Relaxed crystal structures

NpCu2Ge2 (I4/mmm), relaxed in PBE:
{"group": "I4/mmm", "cell": {"a": 4.094, "c": 10.271}, "sites": [["Np", "2a", 0, 0, 0], ["Cu", "4d", 0, 0.5, 0.25], ["Ge", "4e", 0, 0, 0.3795]]}
